Relaxed crystal structures

LaAgTeS (R-3m), relaxed in r2SCAN+rVV10:
{"group": "R-3m", "cell": {"a": 4.678, "c": 35.119}, "sites": [["Ag", "6c", 0, 0, 0.193], ["La", "6c", 0, 0, 0.3861], ["Te", "6c", 0, 0, 0.1116], ["S", "6c", 0, 0, 0.3034]]}

La5AgS8 (I-4), relaxed in r2SCAN+rVV10:
{"group": "I-4", "cell": {"a": 8.657, "c": 8.755}, "sites": [["Ag", "2a", 0, 0, 0], ["La", "2d", 0, 0.5, 0.75], ["La", "8g", 0.3679, 0.7507, 0.868], ["S", "8g", 0.0779, 0.8185, 0.6847], ["S", "8g", 0.3194, 0.0684, 0.9544]]}

La2S3 (I-42d), relaxed in r2SCAN+rVV10:
{"group": "I-42d", "cell": {"a": 8.738, "c": 26.105}, "sites": [["La", "8c", 0, 0, 0.3351], ["La", "8d", 0.8798, 0.25, 0.125], ["La", "16e", 0.8599, 0.259, 0.4613], ["S", "16e", 0.3313, 0.0802, 0.9836], ["S", "16e", 0.3238, 0.0712, 0.3168], ["S", "16e", 0.318, 0.0727, 0.6447]]}

La2S3 (I-42d), relaxed in r2SCAN:
{"group": "I-42d", "cell": {"a": 8.784, "c": 26.22}, "sites": [["La", "8c", 0, 0, 0.3356], ["La", "8d", 0.8796, 0.25, 0.125], ["La", "16e", 0.8586, 0.2596, 0.4616], ["S", "16e", 0.3318, 0.0804, 0.9833], ["S", "16e", 0.3223, 0.0698, 0.3166], ["S", "16e", 0.3169, 0.0721, 0.6441]]}

Ag2S (I4132), relaxed in r2SCAN+rVV10:
{"group": "I4_132", "cell": {"a": 9.674}, "sites": [["Ag", "8a", 0.125, 0.125, 0.125], ["Ag", "24f", 0.3797, 0, 0.25], ["S", "16e", 0.2677, 0.2677, 0.2677]]}

La2TeS2 (I-42d), relaxed in r2SCAN+rVV10:
{"group": "I-42d", "cell": {"a": 9.106, "c": 26.942}, "sites": [["La", "8c", 0, 0, 0.3291], ["La", "8d", 0.8876, 0.25, 0.125], ["La", "16e", 0.8444, 0.276, 0.4572], ["S", "16e", 0.3332, 0.0771, 0.9837], ["Te", "16e", 0.3328, 0.0825, 0.3153], ["S", "16e", 0.3202, 0.0715, 0.645]]}

La2S3 (Pnma), relaxed in r2SCAN+rVV10:
{"group": "Pnma", "cell": {"a": 11.174, "b": 4.122, "c": 10.867}, "sites": [["La", "4c", 0.9922, 0.25, 0.314], ["La", "4c", 0.3092, 0.25, 0.5071], ["S", "4c", 0.0475, 0.25, 0.8735], ["S", "4c", 0.8793, 0.25, 0.5555], ["S", "4c", 0.2292, 0.25, 0.2009]]}

La2S3 (Ia-3), relaxed in r2SCAN+rVV10:
{"group": "Ia-3", "cell": {"a": 13.398}, "sites": [["La", "8b", 0.25, 0.25, 0.25], ["La", "24d", 0.9588, 0, 0.25], ["S", "48e", 0.3916, 0.1559, 0.3817]]}
